Relaxed structures: Pm-3m Sc3InN(111) on Pnma Zr3N4(100)

2 cells of Sc3InN(111) on 2 of Zr3N4(100), with [10-1] along [010]; the film is strained by +4.2% and −0.9% in the plane and −0.5% along its normal. The learned potential PET-MAD placed the film on the substrate, for up to three pairs of terminations. DFT then relaxed up to 6 Å on each side of the interface, with the rest of the substrate held and the rest of the film rigid, and the same atoms of each slab alone.

The interface (10 In, 90 N, 30 Sc and 60 Zr atoms), relaxed in r2SCAN+rVV10:
190
Lattice="6.5588 0 0 0 10.8134 0 0 0 50.4" pbc="T T F"
N 2.455 2.874 6.988
N 5.735 2.874 6.988
Zr 0.815 4.011 7.281
Zr 4.094 4.011 7.281
N 2.459 0.193 7.41
N 5.738 0.193 7.41
N 2.459 5.668 7.92
N 5.738 5.668 7.92
Zr 0.818 9.987 7.992
Zr 4.097 9.987 7.992
Zr 0.816 6.855 8.719
Zr 4.096 6.855 8.719
Zr 2.457 1.744 8.828
Zr 5.736 1.744 8.828
N 2.461 8.454 8.76
N 5.741 8.454 8.76
N 0.817 3.204 9.176
N 4.097 3.204 9.176
N 0.817 0.17 9.858
N 4.097 0.17 9.858
Zr 2.459 4.372 10.379
Zr 5.738 4.372 10.379
N 0.819 5.771 10.391
N 4.099 5.771 10.391
Zr 2.46 9.453 10.748
Zr 5.74 9.453 10.748
N 2.458 2.429 11.322
N 5.737 2.429 11.322
N 0.821 8.397 11.466
N 4.1 8.397 11.466
Zr 0.82 1.345 12.043
Zr 4.099 1.345 12.043
N 2.46 5.105 12.373
N 5.739 5.105 12.373
Zr 0.82 6.418 12.415
Zr 4.099 6.418 12.415
N 2.46 10.616 12.769
N 5.739 10.616 12.769
Zr 0.82 9.216 13.628
Zr 4.099 9.216 13.628
N 2.46 7.728 13.681
N 5.739 7.728 13.681
N 0.82 2.321 13.938
N 4.099 2.321 13.938
Zr 2.46 3.809 13.99
Zr 5.739 3.809 13.99
N 0.82 5.21 14.85
N 4.099 5.21 14.85
Zr 2.46 1.012 15.204
Zr 5.739 1.012 15.204
N 0.82 10.511 15.245
N 4.099 10.511 15.245
Zr 2.46 6.752 15.576
Zr 5.739 6.752 15.576
N 2.46 2.964 16.201
N 5.739 2.964 16.201
N 0.82 7.849 16.3
N 4.099 7.849 16.3
Zr 0.82 4.061 16.925
Zr 4.099 4.061 16.925
N 2.46 0.302 17.255
N 5.739 0.302 17.255
Zr 0.82 9.802 17.297
Zr 4.099 9.802 17.297
N 2.46 5.604 17.651
N 5.739 5.604 17.651
Zr 0.82 7.004 18.511
Zr 4.099 7.004 18.511
N 2.46 8.492 18.563
N 5.739 8.492 18.563
N 0.82 3.086 18.82
N 4.099 3.086 18.82
Zr 2.46 1.597 18.872
Zr 5.739 1.597 18.872
N 0.82 0.197 19.732
N 4.099 0.197 19.732
Zr 2.46 4.395 20.086
Zr 5.739 4.395 20.086
N 0.82 5.709 20.128
N 4.099 5.709 20.128
Zr 2.46 9.468 20.458
Zr 5.739 9.468 20.458
N 2.46 2.443 21.083
N 5.739 2.443 21.083
N 0.82 8.371 21.182
N 4.099 8.371 21.182
Zr 0.82 1.345 21.807
Zr 4.099 1.345 21.807
N 2.46 5.105 22.138
N 5.739 5.105 22.138
Zr 0.82 6.418 22.179
Zr 4.099 6.418 22.179
N 2.46 10.616 22.533
N 5.739 10.616 22.533
N 2.46 7.728 23.445
N 5.739 7.728 23.445
Zr 0.82 9.216 23.393
Zr 4.099 9.216 23.393
N 0.82 2.321 23.702
N 4.099 2.321 23.702
Zr 2.46 3.809 23.755
Zr 5.739 3.809 23.755
N 0.82 5.21 24.614
N 4.099 5.21 24.614
Zr 2.46 1.012 24.968
Zr 5.739 1.012 24.968
N 0.82 10.511 25.01
N 4.099 10.511 25.01
Zr 2.454 6.764 25.374
Zr 5.745 6.764 25.374
N 2.463 2.971 26.002
N 5.736 2.971 26.001
N 4.1 7.802 26.111
N 0.82 7.809 26.161
Zr 0.82 4.113 26.701
Zr 4.1 4.103 26.664
N 2.466 0.356 26.948
N 5.733 0.356 26.948
Zr 0.82 9.793 27.033
Zr 4.099 9.784 27.024
N 2.451 5.592 27.537
N 5.748 5.592 27.537
N 2.503 8.614 28.214
N 5.696 8.614 28.214
Zr 4.1 7.065 28.386
Zr 2.456 1.612 28.487
Zr 5.742 1.612 28.488
Zr 0.821 7.081 28.48
N 0.82 3.146 28.642
N 4.1 3.187 28.673
N 0.82 0.215 29.25
N 4.099 0.28 29.331
Zr 2.497 4.57 29.521
Zr 5.705 4.57 29.521
Zr 2.43 9.66 29.965
Zr 5.771 9.66 29.965
N 4.1 5.743 30.345
N 0.821 5.567 30.513
N 0.821 8.249 30.636
N 4.1 8.457 30.962
Sc 2.433 6.965 31.475
Sc 5.766 6.964 31.474
Sc 2.527 1.673 32.415
Sc 5.682 1.672 32.415
In 4.104 4.252 32.409
Sc 0.823 4.433 32.36
Sc 4.102 9.697 32.672
In 0.824 10.019 32.651
N 0.826 6.171 33.605
N 4.104 0.804 33.744
Sc 2.487 5.367 34.829
Sc 5.722 5.368 34.829
Sc 0.825 7.994 34.818
In 0.825 2.62 34.91
Sc 4.104 2.612 34.976
In 4.105 7.995 35.01
Sc 2.468 10.735 35.029
Sc 5.74 10.734 35.029
N 4.105 4.429 36.187
N 0.825 9.796 36.241
Sc 0.825 0.801 37.492
In 4.105 0.802 37.492
Sc 2.465 3.505 37.491
Sc 5.744 3.506 37.491
In 0.825 6.209 37.492
Sc 4.105 6.208 37.492
Sc 2.464 8.913 37.491
Sc 5.744 8.911 37.491
N 0.825 2.596 38.747
N 4.105 8.003 38.747
In 4.107 4.379 39.983
In 0.828 9.786 39.983
Sc 2.467 1.678 40.075
Sc 5.744 1.677 40.076
Sc 0.829 4.387 40.068
Sc 2.465 7.084 40.076
Sc 5.747 7.085 40.075
Sc 4.109 9.794 40.068
N 4.106 0.776 41.296
N 0.826 6.182 41.296
In 0.827 2.55 42.494
In 4.107 7.957 42.494
Sc 4.106 2.55 42.707
Sc 2.523 5.211 42.682
Sc 5.692 5.209 42.685
Sc 0.827 7.957 42.707
Sc 2.413 10.616 42.685
Sc 5.802 10.618 42.682
N 4.106 4.36 43.455
N 0.826 9.767 43.455

The strained slab of Pm-3m Sc3InN(111) alone (10 In, 10 N and 30 Sc atoms), relaxed in r2SCAN+rVV10:
50
Lattice="6.5588 0 0 0 10.8134 0 0 0 25.6" pbc="T T F"
Sc 2.545 1.82 7.249
Sc 5.672 1.819 7.249
Sc 0.828 4.609 7.236
Sc 2.393 7.226 7.249
Sc 5.825 7.227 7.249
Sc 4.108 10.016 7.236
In 4.109 4.555 7.264
In 0.829 9.962 7.264
N 4.109 0.917 8.592
N 0.829 6.324 8.592
Sc 2.474 0.026 9.835
Sc 5.743 0.025 9.835
In 0.829 2.727 9.776
Sc 4.109 2.723 9.841
Sc 2.463 5.432 9.835
Sc 5.754 5.432 9.835
Sc 0.83 8.13 9.841
In 4.109 8.134 9.776
N 4.109 4.527 11.108
N 0.829 9.933 11.108
Sc 0.83 0.917 12.39
In 4.109 0.918 12.39
Sc 2.469 3.62 12.389
Sc 5.748 3.622 12.389
In 0.829 6.324 12.39
Sc 4.109 6.323 12.39
Sc 2.468 9.028 12.389
Sc 5.748 9.027 12.389
N 0.829 2.711 13.645
N 4.109 8.118 13.645
In 4.111 4.494 14.881
In 0.832 9.901 14.881
Sc 2.471 1.793 14.972
Sc 5.748 1.792 14.974
Sc 0.833 4.502 14.966
Sc 2.469 7.199 14.974
Sc 5.751 7.2 14.972
Sc 4.113 9.909 14.966
N 4.11 0.891 16.193
N 0.83 6.298 16.193
In 0.832 2.666 17.391
In 4.111 8.072 17.391
Sc 4.11 2.666 17.605
Sc 2.527 5.327 17.579
Sc 5.696 5.325 17.582
Sc 0.831 8.072 17.605
Sc 2.417 10.731 17.582
Sc 5.806 10.733 17.579
N 4.11 4.475 18.353
N 0.83 9.882 18.353

The interface (10 In, 90 N, 30 Sc and 60 Zr atoms), relaxed in r2SCAN+rVV10:
190
Lattice="6.5588 0 0 0 10.8134 0 0 0 50.4" pbc="T T F"
N 2.456 7.894 6.677
N 5.735 7.894 6.677
Zr 0.817 8.92 7.148
Zr 4.096 8.92 7.148
N 0.836 0.218 7.53
N 4.116 0.218 7.53
N 0.819 5.283 8.104
N 4.099 5.283 8.104
Zr 2.474 1.109 8.35
Zr 5.753 1.109 8.35
Zr 2.458 6.509 8.351
Zr 5.738 6.509 8.351
N 0.817 8.097 9.088
N 4.097 8.097 9.088
N 2.455 2.812 9.437
N 5.734 2.812 9.437
Zr 0.815 4.086 9.781
Zr 4.094 4.086 9.781
N 2.468 0.166 10.154
N 5.747 0.166 10.154
Zr 0.829 9.7 10.442
Zr 4.108 9.7 10.442
N 2.457 5.658 10.584
N 5.736 5.658 10.584
Zr 0.816 6.895 11.419
Zr 4.095 6.895 11.419
N 2.458 8.456 11.529
N 5.737 8.456 11.529
Zr 2.46 1.676 11.762
Zr 5.74 1.676 11.762
N 0.819 3.135 11.827
N 4.098 3.135 11.827
N 0.82 0.197 12.678
N 4.099 0.197 12.678
Zr 2.46 4.395 13.032
Zr 5.739 4.395 13.032
N 0.82 5.709 13.074
N 4.099 5.709 13.074
Zr 2.46 9.468 13.404
Zr 5.739 9.468 13.404
N 2.46 2.443 14.029
N 5.739 2.443 14.029
N 0.82 8.371 14.128
N 4.099 8.371 14.128
Zr 0.82 1.345 14.753
Zr 4.099 1.345 14.753
N 2.46 5.105 15.084
N 5.739 5.105 15.084
Zr 0.82 6.418 15.125
Zr 4.099 6.418 15.125
N 2.46 10.616 15.479
N 5.739 10.616 15.479
Zr 0.82 9.216 16.339
Zr 4.099 9.216 16.339
N 2.46 7.728 16.391
N 5.739 7.728 16.391
N 0.82 2.321 16.648
N 4.099 2.321 16.648
Zr 2.46 3.809 16.701
Zr 5.739 3.809 16.701
N 0.82 5.21 17.56
N 4.099 5.21 17.56
Zr 2.46 1.012 17.914
Zr 5.739 1.012 17.914
N 0.82 10.511 17.956
N 4.099 10.511 17.956
Zr 2.46 6.752 18.286
Zr 5.739 6.752 18.286
N 2.46 2.964 18.911
N 5.739 2.964 18.911
N 0.82 7.849 19.01
N 4.099 7.849 19.01
Zr 0.82 4.061 19.635
Zr 4.099 4.061 19.635
N 2.46 0.302 19.966
N 5.739 0.302 19.966
Zr 0.82 9.802 20.008
Zr 4.099 9.802 20.008
N 2.46 5.604 20.361
N 5.739 5.604 20.361
Zr 0.82 7.004 21.221
Zr 4.099 7.004 21.221
N 2.46 8.492 21.273
N 5.739 8.492 21.273
N 0.82 3.086 21.531
N 4.099 3.086 21.531
Zr 2.46 1.597 21.583
Zr 5.739 1.597 21.583
N 0.82 0.197 22.443
N 4.099 0.197 22.443
Zr 2.46 4.395 22.796
Zr 5.739 4.395 22.796
N 0.82 5.709 22.838
N 4.099 5.709 22.838
Zr 2.46 9.468 23.169
Zr 5.739 9.468 23.169
N 2.46 2.443 23.793
N 5.739 2.443 23.793
N 0.82 8.371 23.893
N 4.099 8.371 23.893
Zr 0.82 1.345 24.518
Zr 4.099 1.345 24.518
N 2.46 5.105 24.848
N 5.739 5.105 24.848
Zr 0.82 6.418 24.89
Zr 4.099 6.418 24.89
N 2.46 10.616 25.244
N 5.739 10.616 25.244
Zr 0.82 9.206 26.013
N 2.409 7.684 26.204
N 5.789 7.684 26.204
Zr 4.099 9.081 26.296
N 0.82 2.297 26.408
N 4.099 2.288 26.392
Zr 2.48 3.857 26.503
Zr 5.719 3.857 26.503
Zr 2.459 1.025 27.348
Zr 5.74 1.026 27.348
N 0.82 5.178 27.373
N 4.099 5.189 27.378
N 0.82 10.487 27.732
N 4.099 10.595 27.887
Zr 2.464 6.61 28.134
Zr 5.735 6.61 28.134
N 4.099 7.906 28.452
N 2.518 2.737 28.722
N 5.68 2.738 28.722
N 0.82 7.682 29.128
Zr 0.82 4.003 29.36
Zr 4.099 4.16 29.51
Zr 0.82 9.658 29.592
Zr 4.099 9.492 29.668
N 2.343 5.412 30.136
N 5.855 5.412 30.136
Zr 2.495 1.676 30.615
Zr 5.702 1.676 30.615
N 2.464 10.359 30.618
N 5.734 10.359 30.618
Sc 0.82 6.699 30.949
N 0.82 3.098 31.334
N 4.099 3.166 31.441
Sc 2.397 4.38 32.207
Sc 5.801 4.38 32.207
In 4.099 7.271 32.553
Sc 2.525 9.822 32.644
Sc 5.675 9.821 32.644
In 0.82 1.552 33.1
Sc 4.1 1.8 33.141
N 0.82 5.217 33.762
N 4.1 10.707 34.085
Sc 2.432 6.277 34.912
Sc 5.767 6.277 34.912
Sc 0.82 3.587 35.204
In 0.82 8.932 35.217
In 4.099 3.629 35.32
Sc 4.099 8.92 35.263
Sc 2.448 0.765 35.357
Sc 5.751 0.765 35.357
N 4.1 7.138 36.479
N 0.82 1.767 36.566
Sc 2.459 2.653 37.782
Sc 5.739 2.655 37.782
In 0.82 5.357 37.783
Sc 4.1 5.358 37.782
Sc 2.46 8.061 37.782
Sc 5.739 8.06 37.782
Sc 0.821 10.765 37.782
In 4.1 10.764 37.783
N 4.1 3.563 39.038
N 0.82 8.97 39.038
In 0.823 1.781 40.273
In 4.102 7.187 40.273
Sc 4.104 1.772 40.358
Sc 2.46 4.482 40.367
Sc 5.742 4.481 40.365
Sc 0.824 7.179 40.358
Sc 2.462 9.888 40.365
Sc 5.739 9.889 40.367
N 0.821 5.384 41.586
N 4.101 10.79 41.586
In 4.102 3.609 42.784
In 0.822 9.016 42.784
Sc 5.797 0.948 42.972
Sc 2.408 0.95 42.975
Sc 0.822 3.609 42.998
Sc 2.518 6.355 42.972
Sc 5.687 6.357 42.975
Sc 4.101 9.016 42.998
N 0.821 1.8 43.746
N 4.101 7.206 43.746

The interface (10 In, 90 N, 30 Sc and 60 Zr atoms), relaxed in r2SCAN+rVV10:
190
Lattice="6.5588 0 0 0 10.8134 0 0 0 50.4" pbc="T T F"
N 2.455 2.874 7.262
N 5.735 2.874 7.262
Zr 0.815 4.011 7.555
Zr 4.094 4.011 7.555
N 2.459 0.193 7.684
N 5.738 0.193 7.684
N 2.459 5.668 8.194
N 5.738 5.668 8.194
Zr 0.818 9.987 8.266
Zr 4.097 9.987 8.266
Zr 0.816 6.855 8.993
Zr 4.096 6.855 8.993
N 2.461 8.454 9.034
N 5.741 8.454 9.034
Zr 2.457 1.744 9.102
Zr 5.736 1.744 9.102
N 0.817 3.204 9.45
N 4.097 3.204 9.45
N 0.817 0.17 10.133
N 4.097 0.17 10.133
Zr 2.459 4.372 10.653
Zr 5.738 4.372 10.653
N 0.819 5.771 10.665
N 4.099 5.771 10.665
Zr 2.46 9.453 11.022
Zr 5.74 9.453 11.022
N 2.458 2.429 11.596
N 5.737 2.429 11.596
N 0.821 8.397 11.74
N 4.1 8.397 11.74
Zr 0.82 1.345 12.317
Zr 4.099 1.345 12.317
N 2.46 5.105 12.647
N 5.739 5.105 12.647
Zr 0.82 6.418 12.689
Zr 4.099 6.418 12.689
N 2.46 10.616 13.043
N 5.739 10.616 13.043
Zr 0.82 9.216 13.903
Zr 4.099 9.216 13.903
N 2.46 7.728 13.955
N 5.739 7.728 13.955
N 0.82 2.321 14.212
N 4.099 2.321 14.212
Zr 2.46 3.809 14.264
Zr 5.739 3.809 14.264
N 0.82 5.21 15.124
N 4.099 5.21 15.124
Zr 2.46 1.012 15.478
Zr 5.739 1.012 15.478
N 0.82 10.511 15.52
N 4.099 10.511 15.52
Zr 2.46 6.752 15.85
Zr 5.739 6.752 15.85
N 2.46 2.964 16.475
N 5.739 2.964 16.475
N 0.82 7.849 16.574
N 4.099 7.849 16.574
Zr 0.82 4.061 17.199
Zr 4.099 4.061 17.199
N 2.46 0.302 17.529
N 5.739 0.302 17.529
Zr 0.82 9.802 17.571
Zr 4.099 9.802 17.571
N 2.46 5.604 17.925
N 5.739 5.604 17.925
Zr 0.82 7.004 18.785
Zr 4.099 7.004 18.785
N 2.46 8.492 18.837
N 5.739 8.492 18.837
Zr 2.46 1.597 19.147
Zr 5.739 1.597 19.147
N 0.82 3.086 19.094
N 4.099 3.086 19.094
N 0.82 0.197 20.006
N 4.099 0.197 20.006
Zr 2.46 4.395 20.36
Zr 5.739 4.395 20.36
N 0.82 5.709 20.402
N 4.099 5.709 20.402
Zr 2.46 9.468 20.733
Zr 5.739 9.468 20.733
N 2.46 2.443 21.357
N 5.739 2.443 21.357
N 0.82 8.371 21.456
N 4.099 8.371 21.456
Zr 0.82 1.345 22.081
Zr 4.099 1.345 22.081
N 2.46 5.105 22.412
N 5.739 5.105 22.412
Zr 0.82 6.418 22.454
Zr 4.099 6.418 22.454
N 2.46 10.616 22.807
N 5.739 10.616 22.807
N 2.46 7.728 23.719
N 5.739 7.728 23.719
Zr 0.82 9.216 23.667
Zr 4.099 9.216 23.667
N 0.82 2.321 23.977
N 4.099 2.321 23.977
Zr 2.46 3.809 24.029
Zr 5.739 3.809 24.029
N 0.82 5.21 24.889
N 4.099 5.21 24.889
Zr 2.46 1.012 25.242
Zr 5.739 1.012 25.242
N 0.82 10.511 25.284
N 4.099 10.511 25.284
Zr 2.46 6.754 25.611
Zr 5.739 6.76 25.616
N 5.739 2.917 26.343
N 2.46 2.952 26.296
N 0.821 7.827 26.434
N 4.098 7.827 26.434
Zr 0.822 4.108 26.954
Zr 4.097 4.108 26.954
N 2.46 0.336 27.224
N 5.739 0.302 27.193
Zr 0.828 9.843 27.356
Zr 4.092 9.843 27.356
N 2.46 5.614 27.762
N 5.739 5.581 27.785
Zr 0.842 7.047 28.567
Zr 4.077 7.047 28.567
Zr 5.739 1.684 28.66
N 5.739 8.542 28.708
Zr 2.46 1.632 28.768
N 2.46 8.563 28.793
N 0.839 3.208 28.955
N 4.08 3.208 28.955
N 0.783 0.292 29.411
N 4.136 0.291 29.411
Zr 2.459 4.591 29.804
Zr 5.739 4.607 29.844
Zr 5.739 9.872 30.249
N 0.812 5.837 30.348
N 4.107 5.837 30.348
Zr 2.46 9.932 30.479
N 0.729 9.361 31.72
N 4.191 9.362 31.72
N 2.459 1.007 31.923
Sc 0.897 5.628 32.522
Sc 4.021 5.628 32.522
Sc 2.459 2.89 32.773
In 5.739 2.929 32.779
Sc 0.837 0.262 32.948
Sc 4.082 0.262 32.948
N 5.738 6.464 33.036
Sc 5.738 8.473 32.982
In 2.458 8.287 33.137
N 2.459 4.737 34.148
N 5.738 10.216 34.341
Sc 0.844 3.888 35.389
Sc 4.074 3.888 35.389
Sc 2.459 6.595 35.406
In 5.738 6.615 35.431
In 2.459 1.217 35.521
Sc 5.738 1.246 35.457
Sc 0.822 9.355 35.578
Sc 4.095 9.355 35.578
N 5.738 3.01 36.732
N 2.459 8.393 36.752
Sc 0.818 2.098 38.017
Sc 4.098 2.096 38.017
In 2.459 4.8 38.017
Sc 5.738 4.799 38.017
Sc 0.819 7.503 38.017
Sc 4.098 7.504 38.017
Sc 2.459 10.206 38.017
In 5.738 10.207 38.017
N 2.458 1.183 39.281
N 5.738 6.59 39.281
Sc 4.099 0.274 40.548
Sc 2.465 2.979 40.544
Sc 0.82 5.681 40.548
Sc 5.744 8.385 40.544
Sc 0.82 0.275 40.553
In 5.742 2.974 40.594
Sc 4.099 5.682 40.553
In 2.463 8.381 40.594
N 2.459 4.781 41.826
N 5.739 10.188 41.826
Sc 5.733 1.092 43.104
Sc 0.894 3.87 43.064
Sc 4.025 3.874 43.066
Sc 2.454 6.499 43.104
Sc 0.745 9.281 43.066
Sc 4.174 9.276 43.064
In 2.466 1.136 43.153
In 5.745 6.543 43.153

The strained slab of Pm-3m Sc3InN(111) alone (10 In, 10 N and 30 Sc atoms), relaxed in r2SCAN+rVV10:
50
Lattice="6.5588 0 0 0 10.8134 0 0 0 25.6" pbc="T T F"
N 2.454 1.19 7.297
N 5.734 6.597 7.297
Sc 0.853 0.343 8.033
Sc 4.056 0.344 8.033
Sc 2.454 3.006 8.02
Sc 4.133 5.75 8.033
Sc 0.776 5.75 8.033
Sc 5.733 8.413 8.02
In 5.734 3.02 8.132
In 2.454 8.427 8.132
N 2.454 4.804 9.389
N 5.734 10.21 9.389
Sc 5.734 1.194 10.638
Sc 0.813 3.899 10.624
Sc 4.095 3.898 10.624
Sc 2.454 6.6 10.638
Sc 0.815 9.305 10.624
Sc 4.093 9.305 10.624
In 2.454 1.2 10.705
In 5.733 6.607 10.705
N 5.734 2.989 11.944
N 2.454 8.395 11.944
Sc 0.814 2.09 13.213
Sc 4.093 2.088 13.213
In 2.454 4.793 13.214
Sc 5.734 4.792 13.214
Sc 0.814 7.495 13.213
Sc 4.093 7.497 13.213
Sc 2.454 10.198 13.214
In 5.733 10.199 13.214
N 2.453 1.175 14.478
N 5.733 6.582 14.478
Sc 4.095 0.267 15.745
Sc 2.46 2.971 15.741
Sc 0.815 5.673 15.745
Sc 5.739 8.378 15.741
Sc 0.815 0.267 15.75
In 5.738 2.966 15.791
Sc 4.095 5.674 15.75
In 2.458 8.373 15.791
N 2.454 4.774 17.023
N 5.734 10.18 17.023
Sc 5.728 1.085 18.3
Sc 0.889 3.862 18.261
Sc 4.02 3.867 18.262
Sc 2.449 6.491 18.3
Sc 0.74 9.274 18.262
Sc 4.169 9.269 18.261
In 2.461 1.128 18.35
In 5.741 6.535 18.35
